Relaxed structures from a DFT study of one CH4 molecule in hydrogenated amorphous silicon carbonitride (SiCN:H) with 21% H (modelled as Si46N32C26H28)

They can include metastable forms, forms that only their symmetry keeps from distorting, and reference structures, such as a clean host or a free molecule. Many lattices were held, and may come from another functional. Learned potentials proposed many of the starting structures, and made any amorphous part.

A cell of the film with one added CH4 (27 C, 32 H, 32 N and 46 Si atoms), relaxed in r2SCAN+rVV10:
137
Lattice="11.2932 -0.0652 0.0186 -0.0687 11.1147 0.2766 0.0202 0.2723 11.0325" pbc="T T T"
N 8.818 1.58 0.222
C 5.49 1.43 0.427
N 8.248 5.833 0.431
Si 1.47 2.759 0.492
N 2.672 10.986 0.536
Si 6.924 9.143 0.646
C 5.242 9.826 0.743
Si 9.904 2.871 0.808
C 4.565 4.48 0.841
Si 2.943 5.454 0.911
N 11.082 10.871 0.911
H 10.851 7.325 0.994
N 11.216 6.4 1.211
Si 4.33 8.233 1.169
H 9.193 8.96 1.286
C 8.528 9.84 1.323
C 6.001 7.335 1.414
N 0.106 2.332 1.512
Si 4.577 2.727 1.5
C 2.822 2.248 1.584
Si 5.731 0.115 1.774
Si 2.799 0.453 1.928
Si 5.649 5.38 1.936
H 10.603 4.287 2.133
Si 8.382 5.365 2.113
Si 0.026 0.682 2.173
C 9.596 3.939 2.292
N 7.005 4.386 2.332
H 2.497 2.744 2.509
N 7.055 0.35 2.696
N 3.523 8.32 2.723
C 2.267 5.75 2.825
Si 0.405 6.246 2.819
N 1.449 0.115 2.936
Si 8.442 10.712 3.035
N 8.063 6.855 3.068
C 4.205 11.12 3.137
C 5.07 2.742 3.326
Si 6.335 7.336 3.285
C 9.935 0.741 3.363
H 11.214 4.932 3.387
C 5.049 5.98 3.511
Si 6.851 3.241 3.642
Si 9.798 2.633 3.663
Si 3.489 6.872 3.676
H 1.775 3.193 3.937
Si 4.127 9.466 3.851
C 10.756 7.317 4.072
H 11.201 8.321 4.147
N 5.795 8.812 4.103
Si 4.613 1.164 4.275
N 8.223 2.56 4.311
Si 2.197 4.554 4.306
Si 4.836 4.332 4.353
Si 8.886 7.62 4.373
C 8.583 9.56 4.615
Si 1.803 11.037 4.915
N 6.335 4.141 4.993
N 2.876 9.653 5.09
Si 6.76 9.801 5.192
C 3.022 1.237 5.305
C 5.922 0.308 5.356
H 2.604 2.231 5.433
N 10.523 3.036 5.36
N 3.561 4.454 5.449
N 1.085 5.2 5.357
Si 9.715 10.985 5.358
H 6.734 1.017 5.542
N 3.487 7.139 5.464
Si 0.082 6.584 5.597
N 7.881 6.786 5.634
H 0.286 0.997 5.946
Si 8.87 2.653 5.909
Si 7.051 5.236 5.978
C 0.225 11.036 5.958
H 3.265 0.885 6.321
H 7.527 7.493 6.287
Si 2.65 8.425 6.281
N 8.934 0.901 6.407
Si 0.264 4.121 6.406
H 6.698 9.131 6.528
N 8.199 4.103 6.564
Si 3.902 5.829 6.56
C 0.93 7.879 6.566
H 5.397 11.231 6.619
H 0.205 8.67 6.727
H 0.417 10.547 6.92
N 5.682 5.72 7.026
C 10.694 5.557 7.106
H 9.377 7.832 7.228
H 10.061 9.468 7.478
Si 9.244 4.708 7.728
C 9.346 8.733 7.836
H 8.352 9.175 7.79
Si 0.826 6.585 7.877
N 1.171 3.615 7.952
H 6.79 7.815 8.024
Si 8.881 1.109 8.142
C 2.695 6.017 8.087
C 3.211 8.839 8.088
H 4.311 8.88 8.193
C 9.669 2.821 8.323
Si 6.601 6.398 8.324
H 2.865 9.861 8.306
H 4.543 3.367 8.363
H 6.485 1.052 8.516
N 8.204 5.691 8.687
H 9.615 8.452 8.853
N 7.345 1.235 9.031
Si 2.508 4.425 8.973
H 4.328 0.381 9.152
H 9.031 2.944 9.202
Si 11.285 3.051 9.16
N 4.171 3.795 9.215
H 10.423 10.618 9.221
Si 2.603 7.517 9.35
N 9.625 11.16 9.539
C 0.705 7.206 9.576
H 8.037 8.832 9.596
H 1.052 10.639 9.616
H 0.073 8.089 9.715
N 5.892 6.193 9.857
N 1.056 2.088 10.099
Si 5.412 4.545 10.232
Si 8.437 4.93 10.222
N 7.033 3.806 10.324
N 7.344 8.558 10.274
C 10.301 4.353 10.412
Si 1.206 0.409 10.525
Si 4.413 0.344 10.636
Si 7.17 2.104 10.565
H 4.363 6.989 10.564
C 1.792 4.745 10.825
Si 0.255 5.813 10.768
Si 6.943 7.065 10.949
Si 9.558 0.236 10.998
C 3.429 7.37 11.027

A cell of the film with one added CH4 (27 C, 32 H, 32 N and 46 Si atoms), relaxed in r2SCAN+rVV10:
137
Lattice="11.2932 -0.0652 0.0186 -0.0687 11.1147 0.2766 0.0202 0.2723 11.0325" pbc="T T T"
N 8.841 1.577 0.219
C 5.481 1.44 0.422
N 8.25 5.827 0.428
Si 1.467 2.779 0.499
N 2.672 10.997 0.539
Si 6.946 9.155 0.61
C 5.256 9.829 0.715
Si 9.906 2.871 0.814
C 4.549 4.497 0.852
Si 2.926 5.473 0.914
N 11.089 10.88 0.903
H 10.773 7.319 1.015
N 11.173 6.406 1.218
Si 4.333 8.244 1.153
H 9.205 8.955 1.278
C 8.541 9.837 1.311
C 6.007 7.343 1.389
N 0.109 2.342 1.517
Si 4.579 2.741 1.51
C 2.823 2.264 1.591
Si 5.734 0.116 1.754
Si 2.796 0.465 1.927
Si 5.643 5.393 1.921
Si 8.376 5.359 2.111
Si 0.023 0.692 2.169
H 10.594 4.281 2.16
C 9.583 3.931 2.302
N 6.993 4.381 2.295
H 2.494 2.752 2.518
N 7.072 0.374 2.644
N 3.518 8.34 2.704
C 2.25 5.766 2.821
Si 0.391 6.251 2.816
N 1.445 0.128 2.934
Si 8.444 10.717 3.021
N 8.048 6.834 3.091
C 4.208 11.119 3.116
C 5.082 2.751 3.349
Si 6.328 7.336 3.254
C 9.932 0.743 3.362
H 11.207 4.937 3.393
C 5.025 6.006 3.481
Si 6.86 3.267 3.635
Si 9.781 2.627 3.677
Si 3.468 6.895 3.661
Si 4.126 9.472 3.844
H 1.788 3.206 3.954
C 10.761 7.324 4.059
H 11.214 8.324 4.136
N 5.791 8.786 4.087
Si 4.629 1.144 4.258
N 8.206 2.553 4.334
Si 4.85 4.374 4.337
Si 2.196 4.575 4.31
Si 8.899 7.627 4.367
C 8.587 9.555 4.597
N 6.381 4.264 4.923
Si 1.794 11.047 4.911
N 2.86 9.659 5.074
Si 6.77 9.724 5.187
C 5.953 0.226 5.267
H 6.814 0.891 5.347
C 3.04 1.224 5.301
H 2.653 2.229 5.449
N 10.519 3.035 5.368
N 3.575 4.489 5.438
N 1.082 5.213 5.365
Si 9.709 10.981 5.355
N 3.446 7.16 5.458
Si 0.058 6.589 5.597
N 7.979 6.822 5.675
Si 8.871 2.657 5.934
H 0.275 0.981 5.982
Si 7.086 5.297 5.968
C 0.215 11.028 5.965
H 3.284 0.847 6.307
Si 2.603 8.447 6.275
N 8.928 0.889 6.409
Si 0.259 4.129 6.411
H 7.789 7.487 6.431
H 6.746 9.103 6.543
H 6.29 2.061 6.567
N 8.195 4.12 6.561
Si 3.897 5.864 6.558
C 0.87 7.904 6.577
H 5.5 11.215 6.565
H 4.782 2.974 6.664
H 0.104 8.659 6.774
H 0.387 10.506 6.913
N 5.691 5.78 7.003
C 10.684 5.559 7.107
C 5.561 2.478 7.24
Si 9.237 4.717 7.726
H 5.112 1.672 7.824
H 6.09 3.183 7.873
Si 0.802 6.595 7.877
N 1.157 3.635 7.965
H 6.86 7.832 8.033
Si 8.91 1.06 8.149
C 2.673 6.048 8.091
C 3.17 8.866 8.08
H 4.271 8.898 8.178
C 9.659 2.798 8.317
Si 6.604 6.42 8.323
H 2.833 9.892 8.293
H 4.398 3.26 8.532
H 6.576 0.768 8.667
N 8.199 5.691 8.691
Si 2.465 4.471 9.003
N 7.411 1.133 9.115
H 4.302 0.36 9.157
H 8.994 2.943 9.172
Si 11.268 3.058 9.167
H 10.541 10.647 9.216
N 4.086 3.837 9.305
Si 2.563 7.55 9.351
N 9.661 11.072 9.505
C 0.657 7.223 9.573
H 8.153 8.804 9.617
H 1.077 10.664 9.61
H -0.012 8.087 9.674
N 5.891 6.203 9.853
N 1.053 2.105 10.104
Si 5.388 4.558 10.246
Si 8.423 4.92 10.221
N 7.015 3.792 10.308
N 7.404 8.554 10.25
C 10.283 4.351 10.41
Si 1.213 0.426 10.525
H 4.339 6.999 10.544
Si 4.406 0.352 10.638
Si 7.183 2.088 10.582
C 1.755 4.777 10.844
Si 0.217 5.831 10.774
Si 6.96 7.07 10.936
Si 9.57 0.222 10.976
C 3.413 7.387 11.019

A cell of the film with one added CH4 (27 C, 32 H, 32 N and 46 Si atoms), relaxed in r2SCAN+rVV10:
137
Lattice="11.2932 -0.0652 0.0186 -0.0687 11.1147 0.2766 0.0202 0.2723 11.0325" pbc="T T T"
N 8.732 1.485 0.183
C 5.401 1.317 0.393
N 8.178 5.742 0.435
Si 1.371 2.674 0.477
N 2.604 10.873 0.468
Si 6.881 9.049 0.647
Si 9.807 2.775 0.796
C 4.47 4.397 0.842
C 5.208 9.697 0.81
Si 2.849 5.375 0.911
N 10.989 10.784 0.855
H 10.724 7.234 0.99
N 11.11 6.318 1.206
Si 4.265 8.122 1.177
H 9.139 8.887 1.301
C 8.463 9.759 1.326
C 5.924 7.211 1.415
N 0.012 2.239 1.494
Si 4.485 2.629 1.472
C 2.728 2.138 1.557
Si 5.662 0.015 1.765
Si 2.711 0.333 1.87
Si 5.559 5.293 1.939
Si 11.219 0.517 2.145
H 10.516 4.191 2.121
Si 8.295 5.273 2.117
C 9.508 3.844 2.285
N 6.915 4.299 2.328
H 2.402 2.614 2.493
N 6.978 0.292 2.686
N 3.44 8.227 2.715
C 2.164 5.673 2.817
Si 0.303 6.172 2.813
Si 8.357 10.641 3.028
N 7.968 6.755 3.086
C 4.118 11.014 3.091
N 1.273 11.073 3.122
C 9.854 0.662 3.346
C 4.981 2.66 3.304
Si 6.242 7.244 3.292
H 11.101 4.865 3.389
C 4.945 5.895 3.514
Si 6.758 3.158 3.637
Si 9.705 2.546 3.66
Si 3.385 6.788 3.672
Si 4.041 9.376 3.841
H 1.654 3.135 3.917
C 10.665 7.253 4.052
H 11.112 8.255 4.129
N 5.704 8.718 4.121
Si 4.509 1.073 4.208
N 8.13 2.48 4.309
Si 4.733 4.245 4.348
Si 2.088 4.486 4.303
Si 8.796 7.544 4.374
C 8.491 9.482 4.605
Si 1.678 10.926 4.824
N 6.239 4.071 4.984
C 2.883 1.142 5.133
N 2.763 9.562 5.058
Si 6.674 9.716 5.202
C 5.787 0.211 5.332
H 2.473 2.125 5.327
Si 9.619 10.901 5.343
N 10.426 2.962 5.36
N 3.457 4.372 5.449
N 0.982 5.142 5.357
N 3.35 7.061 5.458
H 6.572 0.926 5.597
Si 11.253 6.455 5.606
N 7.827 6.715 5.65
H 0.204 0.895 5.923
Si 8.773 2.573 5.909
C 0.127 10.937 5.921
Si 6.956 5.168 5.972
H 3.132 0.717 6.101
Si 2.509 8.355 6.267
N 8.837 0.81 6.382
Si 0.153 4.065 6.403
H 7.573 7.396 6.375
N 8.088 4.017 6.567
Si 3.794 5.765 6.555
C 0.774 7.83 6.574
H 6.668 9.09 6.561
H 5.213 11.087 6.561
H 0.009 8.588 6.764
H 0.32 10.424 6.87
N 5.588 5.674 7.019
C 10.572 5.495 7.09
H 2.693 2.167 7.49
H 4.245 1.305 7.683
Si 9.139 4.631 7.718
Si 0.701 6.516 7.868
H 2.692 0.468 7.954
N 1.042 3.603 7.97
H 6.767 7.753 8.017
Si 8.784 1.002 8.115
C 3.225 1.412 8.055
C 2.572 5.972 8.073
C 3.095 8.756 8.069
H 4.197 8.769 8.161
C 9.57 2.721 8.307
H 4.474 3.483 8.326
Si 6.523 6.341 8.321
H 2.78 9.781 8.298
H 6.406 0.813 8.557
N 8.114 5.61 8.69
N 7.254 1.154 9.005
Si 2.399 4.408 8.988
H 3.246 1.708 9.097
H 8.908 2.86 9.166
Si 11.171 2.983 9.159
N 4.091 3.846 9.201
H 10.347 10.523 9.174
Si 2.481 7.457 9.346
H 4.446 10.995 9.483
N 9.497 10.992 9.482
C 0.575 7.132 9.569
H 8.081 8.729 9.646
H 0.942 10.566 9.567
H 11.199 7.929 9.706
N 5.824 6.145 9.861
N 0.948 2.011 10.083
Si 5.329 4.506 10.24
Si 8.348 4.843 10.22
N 6.937 3.728 10.323
N 7.328 8.473 10.272
C 10.201 4.263 10.404
Si 1.121 0.324 10.482
Si 7.074 2.018 10.536
H 4.262 6.908 10.54
C 1.69 4.674 10.828
Si 0.145 5.734 10.765
Si 4.316 11.267 10.915
Si 6.889 6.986 10.951
C 3.336 7.293 11.017
Si 9.397 11.251 11.23

A cell of the film with one added CH4 (27 C, 32 H, 32 N and 46 Si atoms), relaxed in r2SCAN+rVV10:
137
Lattice="11.2786 -0.0256 -0.1867 -0.0251 11.1966 0.0234 -0.1869 0.023 10.8884" pbc="T T T"
H 0.1 6.056 0.083
N 6.58 1.047 0.202
Si 1.898 2.641 0.227
Si 4.714 0.851 0.315
Si 3.658 5.731 0.262
Si 7.073 5.448 0.483
H 2.474 8.004 0.485
H 0.54 8.407 0.527
C 0.845 1.114 0.632
Si 0.443 4.696 0.555
C 3.497 7.671 0.691
H 1.522 0.294 0.939
Si 9.093 2.979 0.915
N 7.671 3.913 1.002
C 2.295 4.431 1.009
Si 6.972 8.331 1.037
N 7.687 9.942 1.014
H 5.198 4.14 1.052
C 5.262 5.247 1.12
H 10.444 10.415 1.338
N 10.443 4.024 1.389
N 7.804 6.83 1.416
Si 10.708 0.649 1.599
H 10.585 8.107 1.588
C 0.377 8.223 1.592
H 4.538 0.948 1.771
H 7.129 3.634 1.818
Si 7.505 0.222 1.864
H 0.876 7.297 1.888
C 8.946 1.403 1.959
H 0.791 9.052 2.169
N 5.781 8.515 2.256
H 2.571 1.287 2.353
Si 4.075 8.216 2.403
Si 2.631 3.934 2.781
Si 10.501 4.509 3.049
Si 5.19 5.473 2.991
C 2.723 2.078 3.079
Si 8.132 6.409 3.106
H 9.43 8.999 3.314
N 9.861 6.091 3.4
N 3.395 9.578 3.379
C -0.048 1.036 3.496
N 6.948 5.127 3.48
N 4.175 6.886 3.468
H 3.654 1.888 3.608
Si 9.569 1.787 3.703
C 1.001 4.169 3.74
N 4.078 4.348 3.684
C 6.738 10.802 3.673
Si 6.566 8.855 3.775
N 9.332 3.505 3.894
Si 1.172 2.271 4.055
C 10.033 9.001 4.234
Si 4.755 10.429 4.298
H 7.083 2.734 4.471
C 7.62 7.52 4.487
Si 10.756 10.74 4.523
Si 7.782 4.021 4.589
Si 10.591 7.203 4.574
Si 2.544 9.623 5.018
H 5.532 2.96 5.124
Si 4.315 7.414 5.115
C 5.387 8.914 5.127
C 9.404 0.71 5.208
N 0.903 6.849 5.171
Si 1.188 5.145 5.285
Si 7.689 0.03 5.362
H 5.908 1.223 5.36
H 10.546 3.764 5.432
Si 4.2 4.637 5.413
C 3.631 11.161 5.532
Si 8.804 8.417 5.596
N 5.173 6.02 5.7
C 0.959 10.409 5.674
N 1.336 2.118 5.759
H 4.105 2.43 5.891
C 4.945 3.135 6.032
Si 6.826 6.393 5.968
Si 2.043 0.627 6.1
N 6.592 1.099 6.106
C 11.108 4.415 6.117
N 2.711 5.012 6.117
C 2.961 8.152 6.123
N 9.783 7.058 6.19
C 7.863 4.879 6.329
C 7.907 9.756 6.529
Si 6.233 9.024 6.712
Si 9.684 5.37 6.811
Si 1.435 7.435 6.8
H 3.563 8.575 6.94
Si 9.775 1.01 7.028
Si 0.708 3.025 7.08
Si 5.902 2.181 7.278
N 6.687 7.47 7.338
Si 3.987 11.001 7.332
H 8.448 1.266 7.558
Si 0.624 10.24 7.553
N 5.09 9.771 7.704
N 10.758 2.183 7.77
N 0.659 8.578 7.837
N 10.262 10.711 7.804
C 2.177 0.17 7.933
Si 2.632 4.976 7.893
N 1.396 6.155 7.974
H 11.115 8.182 8.127
C 4.642 1.281 8.182
C 2.146 3.257 8.192
Si 8.681 10.025 8.212
Si 7.737 4.389 8.262
N 9.464 4.575 8.425
N 6.989 2.796 8.493
H 5.379 9.858 8.665
Si 2.969 1.706 8.753
H 4.362 6.364 8.923
H 1.145 6.518 8.89
H 5.142 0.786 9.013
Si 7.227 7.481 8.985
N 8.731 8.442 8.966
Si 10.21 3.15 9.102
H 1.604 3.552 9.099
H 3.483 8.586 9.125
H 6 5.695 9.244
N 7.633 11.082 9.237
H 4.555 4.635 9.316
C 3.827 5.46 9.252
C 7.072 5.679 9.486
Si 7.538 1.591 9.698
H 9.19 8.464 9.883
N 9.04 2.387 10.168
N 0.332 3.521 10.23
C 6.157 8.417 10.185
Si 4.31 8.742 10.339
H 0.372 0.876 10.482
N 3.185 1.846 10.501
Si 6.543 10.367 10.466
N 4.708 10.446 10.66

A cell of the film with one added CH4 (27 C, 32 H, 32 N and 46 Si atoms), relaxed in r2SCAN+rVV10:
137
Lattice="11.2786 -0.0256 -0.1867 -0.0251 11.1966 0.0234 -0.1869 0.023 10.8884" pbc="T T T"
N 6.579 1.045 0.193
Si 1.892 2.637 0.226
H 0.129 6.081 0.199
C 0.173 8.782 0.242
Si 4.71 0.851 0.315
Si 3.659 5.719 0.265
Si 7.073 5.447 0.472
H 2.452 7.968 0.516
C 0.83 1.107 0.632
Si 0.454 4.692 0.584
H 10.608 8.281 0.564
C 3.485 7.657 0.699
H 1.518 0.291 0.922
Si 9.095 2.974 0.914
N 7.677 3.916 0.998
C 2.305 4.412 1.013
Si 6.967 8.331 1.024
H 0.891 9.096 1.001
N 7.685 9.941 1.001
H 5.205 4.133 1.053
C 5.266 5.24 1.117
N 10.45 4.004 1.398
N 7.803 6.831 1.4
H 10.458 10.406 1.501
Si 10.713 0.656 1.633
H 4.541 0.96 1.771
H 7.143 3.65 1.823
Si 7.506 0.22 1.858
C 8.943 1.404 1.963
N 5.779 8.516 2.246
H 2.563 1.281 2.366
Si 4.076 8.211 2.401
Si 2.641 3.926 2.783
Si 10.506 4.51 3.049
Si 5.195 5.472 2.987
C 2.725 2.073 3.089
Si 8.139 6.414 3.087
H 9.454 8.999 3.281
N 9.876 6.104 3.369
N 3.392 9.576 3.371
C -0.048 1.071 3.515
N 6.954 5.131 3.472
N 4.179 6.882 3.464
H 3.658 1.879 3.613
Si 9.565 1.801 3.71
C 1.008 4.173 3.74
N 4.086 4.345 3.682
C 6.738 10.804 3.662
Si 6.567 8.857 3.762
N 9.331 3.518 3.897
Si 1.179 2.286 4.067
C 10.048 9.006 4.206
Si 4.754 10.429 4.288
H 7.083 2.74 4.472
C 7.624 7.523 4.47
Si 10.758 10.752 4.514
Si 7.78 4.028 4.587
Si 10.602 7.209 4.551
Si 2.543 9.626 5.01
H 5.525 2.952 5.122
Si 4.317 7.413 5.108
C 5.388 8.914 5.113
C 9.4 0.715 5.207
N 0.91 6.847 5.156
Si 1.193 5.145 5.282
Si 7.687 0.032 5.352
H 5.9 1.216 5.361
H 10.551 3.764 5.434
Si 4.204 4.637 5.41
C 3.635 11.16 5.529
Si 8.811 8.419 5.572
N 5.176 6.019 5.69
C 0.962 10.421 5.663
N 1.35 2.129 5.77
H 4.098 2.435 5.898
C 4.944 3.133 6.032
Si 6.827 6.397 5.957
Si 2.049 0.632 6.097
N 6.589 1.096 6.102
C 11.113 4.419 6.117
N 2.715 5.013 6.116
C 2.963 8.154 6.113
N 9.785 7.058 6.165
C 7.863 4.884 6.323
C 7.908 9.755 6.509
Si 6.232 9.025 6.697
Si 9.685 5.375 6.802
Si 1.438 7.435 6.781
H 3.563 8.576 6.931
Si 9.774 1.015 7.028
Si 0.71 3.03 7.087
Si 5.901 2.178 7.275
N 6.675 7.47 7.324
Si 3.988 10.999 7.33
Si 0.621 10.242 7.538
H 8.447 1.272 7.556
N 5.09 9.767 7.696
N 10.758 2.187 7.774
N 0.641 8.577 7.793
N 10.259 10.713 7.799
C 2.178 0.167 7.929
Si 2.635 4.978 7.891
N 1.402 6.161 7.964
H 11.096 8.18 8.079
C 4.641 1.28 8.182
C 2.148 3.26 8.198
Si 8.671 10.023 8.195
Si 7.736 4.393 8.254
N 9.463 4.584 8.419
N 6.99 2.797 8.487
H 5.372 9.822 8.661
Si 2.967 1.702 8.752
H 4.359 6.367 8.931
H 1.142 6.524 8.877
N 8.707 8.437 8.938
H 5.14 0.782 9.011
Si 7.208 7.48 8.97
Si 10.209 3.161 9.103
H 1.614 3.561 9.108
H 3.459 8.599 9.13
H 5.992 5.685 9.235
N 7.628 11.081 9.226
H 4.553 4.635 9.315
C 3.824 5.46 9.254
C 7.064 5.679 9.476
Si 7.538 1.592 9.691
H 9.184 8.443 9.842
N 9.039 2.388 10.165
N 0.33 3.539 10.233
C 6.14 8.415 10.176
Si 4.291 8.743 10.344
H 0.449 8.106 10.435
H 10.932 9.663 10.397
H 0.347 0.879 10.483
N 3.175 1.837 10.5
Si 6.535 10.369 10.458
N 4.699 10.446 10.665

A cell of the film with one added CH4 (27 C, 32 H, 32 N and 46 Si atoms), relaxed in r2SCAN+rVV10:
137
Lattice="11.2786 -0.0256 -0.1867 -0.0251 11.1966 0.0234 -0.1869 0.023 10.8884" pbc="T T T"
H 8.743 4.381 0.029
N 7.417 2.536 0.069
Si 6.626 6.228 0.246
Si 1.858 2.584 0.258
Si 3.547 5.712 0.317
H 0.023 5.993 0.4
Si 4.281 0.45 0.542
H 6.585 2.323 0.602
H 2.315 8.014 0.613
C 0.766 1.064 0.656
Si 0.452 4.59 0.678
Si 9.064 2.586 0.758
C 3.355 7.687 0.778
H 1.469 0.247 0.907
H 7.279 4.649 0.924
H 5.343 4.251 0.98
C 8.361 4.611 1.023
N 7.607 10.031 0.992
N 5.928 0.735 1.081
C 2.31 4.374 1.056
C 5.208 5.34 1.127
Si 6.834 8.526 1.112
H 8.927 5.488 1.293
N 10.573 3.69 1.471
N 7.681 7.073 1.507
H 10.574 10.246 1.499
H 3.392 11.085 1.605
Si 10.712 0.521 1.693
H 8.379 3.93 1.889
Si 7.29 0.176 2.111
C 8.896 1.225 2.058
H 2.557 1.309 2.326
N 5.655 8.696 2.34
Si 3.987 8.24 2.494
Si 2.679 3.912 2.806
Si 5.213 5.498 3
C 2.772 2.063 3.073
Si 10.535 4.421 3.057
Si 8.119 6.481 3.12
H 9.424 9.05 3.329
N 6.978 5.156 3.442
N 9.87 6.073 3.361
N 4.205 6.898 3.53
N 3.312 9.551 3.527
C -0.019 1.025 3.551
H 3.697 1.801 3.586
Si 9.579 1.757 3.734
N 4.121 4.357 3.683
C 1.052 4.163 3.764
C 6.755 10.751 3.836
N 9.316 3.478 3.915
Si 6.525 8.86 3.864
Si 1.229 2.251 4.063
C 10.043 9.019 4.238
Si 4.714 10.393 4.405
Si 10.608 7.214 4.542
C 7.63 7.554 4.536
H 7.005 2.826 4.589
Si 7.786 4.064 4.604
Si 10.777 10.74 4.58
H 5.181 2.68 5.056
N 0.927 6.89 5.17
Si 4.309 7.391 5.199
C 5.363 8.89 5.218
Si 2.519 9.599 5.155
C 9.422 0.705 5.259
Si 1.239 5.185 5.27
Si 7.717 0.022 5.433
H 5.898 1.137 5.365
H 10.599 3.778 5.419
Si 4.238 4.63 5.412
Si 8.841 8.454 5.642
N 5.216 6.001 5.741
C 3.64 11.132 5.657
N 1.442 2.119 5.756
C 0.939 10.411 5.793
C 4.841 3.062 6.021
Si 6.859 6.438 5.978
N 6.576 1.066 6.118
N 2.753 5.054 6.123
Si 2.063 0.615 6.188
H 3.878 2.556 6.168
N 9.844 7.101 6.193
C 2.96 8.126 6.234
C -0.113 4.467 6.275
C 7.94 4.973 6.294
C 7.927 9.787 6.62
Si 9.76 5.411 6.788
Si 6.238 9.067 6.765
Si 1.4 7.443 6.857
Si 0.8 3.053 7.032
Si 9.829 1.015 7.062
H 3.558 8.536 7.059
Si 5.91 2.197 7.231
N 6.7 7.513 7.346
Si 4.025 11.016 7.459
H 8.493 1.253 7.597
N 10.846 2.213 7.688
Si 0.616 10.257 7.676
N 5.131 9.774 7.819
Si 2.651 4.996 7.903
N 0.657 8.585 7.931
N 10.244 10.746 7.935
C 2.2 0.185 8.021
N 1.366 6.13 7.988
N 7.134 2.882 8.225
C 2.207 3.269 8.192
Si 7.817 4.465 8.166
C 4.694 1.343 8.266
Si 8.597 10.15 8.335
N 9.547 4.62 8.398
H -0.131 8.211 8.458
Si 3 1.724 8.821
H 5.446 9.943 8.763
H 1.1 6.455 8.914
Si 10.373 3.201 9.024
H 6.039 5.701 9.003
H 4.341 6.375 9.018
Si 7.176 7.51 8.986
H 1.662 3.592 9.094
H 3.438 8.389 9.114
N 8.553 8.605 9.145
H 5.199 0.971 9.151
N 7.49 0.101 9.342
C 3.789 5.473 9.311
H 4.515 4.648 9.406
C 7.074 5.692 9.394
Si 7.73 1.858 9.501
N 9.355 2.262 9.989
H 8.87 8.677 10.117
N 0.441 3.589 10.204
Si 4.233 8.606 10.337
C 5.951 7.916 10.4
H 0.261 0.853 10.512
N 4.678 10.316 10.489
N 3.113 1.741 10.58
Si 6.392 10.837 10.719

A cell of the film with one added CH4 (27 C, 32 H, 32 N and 46 Si atoms), relaxed in r2SCAN+rVV10:
137
Lattice="11.2786 -0.0256 -0.1867 -0.0251 11.1966 0.0234 -0.1869 0.023 10.8884" pbc="T T T"
N 7.596 2.993 0.074
Si 1.973 2.684 0.182
Si 3.659 5.761 0.238
H 0.19 6.161 0.208
Si 6.783 6.157 0.161
Si 4.498 0.539 0.382
Si 0.488 4.743 0.535
H 2.443 8.056 0.523
C 0.898 1.166 0.591
H 6.792 2.769 0.645
Si 9.202 2.806 0.708
C 3.48 7.721 0.688
N 6.205 0.811 0.767
H 1.611 0.372 0.884
H 5.445 4.261 0.908
N 7.76 9.993 0.868
C 2.365 4.458 0.987
Si 7.005 8.469 1.013
C 5.324 5.345 1.052
N 10.377 4.048 1.283
N 7.854 6.965 1.385
H 10.696 10.326 1.364
H 3.748 0.089 1.557
Si 10.809 0.6 1.574
Si 7.471 0.203 1.923
C 9.029 1.313 1.898
H 5.267 2.844 2.105
N 5.823 8.67 2.229
H 2.697 1.403 2.261
Si 4.132 8.291 2.384
H 6.855 2.374 2.75
Si 2.714 4.009 2.747
H 5.429 1.308 2.909
C 5.777 2.327 2.91
Si 5.307 5.549 2.931
C 2.799 2.166 3.021
Si 10.532 4.548 2.952
Si 8.217 6.476 3.028
H 9.508 9.116 3.234
N 9.949 6.158 3.318
C 0.044 1.089 3.446
N 7.069 5.164 3.377
N 4.318 6.968 3.436
N 3.456 9.621 3.395
Si 9.648 1.825 3.621
H 3.646 1.915 3.648
C 1.054 4.241 3.639
N 4.139 4.479 3.645
C 6.896 10.771 3.676
H 5.528 2.802 3.845
N 9.391 3.541 3.824
Si 6.651 8.896 3.762
Si 1.247 2.337 3.964
C 10.123 9.097 4.146
Si 4.843 10.457 4.297
C 7.732 7.586 4.446
Si 10.69 7.305 4.472
Si 10.854 10.818 4.476
Si 7.91 4.15 4.594
H 7.185 2.935 4.843
Si 2.625 9.686 5.018
C 9.494 0.779 5.147
N 1.012 6.967 5.068
Si 4.414 7.478 5.095
C 5.482 8.966 5.117
H 6.008 1.395 5.161
Si 1.298 5.258 5.166
Si 7.785 0.096 5.298
H 10.658 3.875 5.342
Si 4.324 4.729 5.342
C 3.768 0.029 5.495
Si 8.921 8.533 5.552
N 1.505 2.208 5.654
N 5.307 6.096 5.659
C 1.042 10.497 5.661
N 6.625 1.169 5.94
Si 6.955 6.514 5.909
H 4.142 2.582 6.037
N 2.812 5.127 6.028
Si 2.158 0.707 6.058
N 9.951 7.209 6.13
C 3.056 8.216 6.108
C -0.034 4.552 6.194
C 4.889 3.344 6.328
C 8.064 5.082 6.253
C 8 9.884 6.521
Si 9.87 5.516 6.734
Si 1.503 7.528 6.744
Si 6.331 9.136 6.681
Si 9.903 1.093 6.95
Si 0.867 3.127 6.944
H 3.65 8.632 6.934
Si 6.067 2.238 7.161
H 4.457 3.696 7.279
N 6.796 7.589 7.274
Si 4.115 11.093 7.322
H 8.568 1.286 7.487
Si 0.722 10.344 7.548
N 10.912 2.288 7.601
N 5.197 9.839 7.702
Si 2.706 5.075 7.814
N 0.779 8.678 7.821
N 10.35 10.82 7.805
C 2.301 0.271 7.893
N 1.449 6.231 7.9
C 2.268 3.339 8.114
Si 7.95 4.524 8.093
C 4.811 1.38 8.168
N 7.26 2.931 8.192
Si 8.703 10.255 8.229
N 9.672 4.698 8.331
H -0.019 8.31 8.337
Si 3.106 1.794 8.718
H 5.425 9.969 8.68
H 1.212 6.587 8.822
H 6.167 5.724 8.932
H 4.457 6.396 8.936
Si 7.288 7.558 8.909
H 5.293 0.942 9.036
Si 10.455 3.263 8.953
H 1.724 3.644 9.016
H 3.601 8.385 9.017
N 8.63 8.711 9.049
C 3.872 5.514 9.226
N 7.632 0.219 9.282
H 4.575 4.669 9.317
C 7.211 5.723 9.306
Si 7.82 2.012 9.546
N 9.464 2.337 9.959
H 8.967 8.785 10.014
N 0.518 3.655 10.146
C 6.078 7.887 10.331
Si 4.371 8.604 10.257
H 0.428 0.932 10.441
N 4.818 10.313 10.397
N 3.238 1.821 10.48
Si 6.558 10.8 10.569
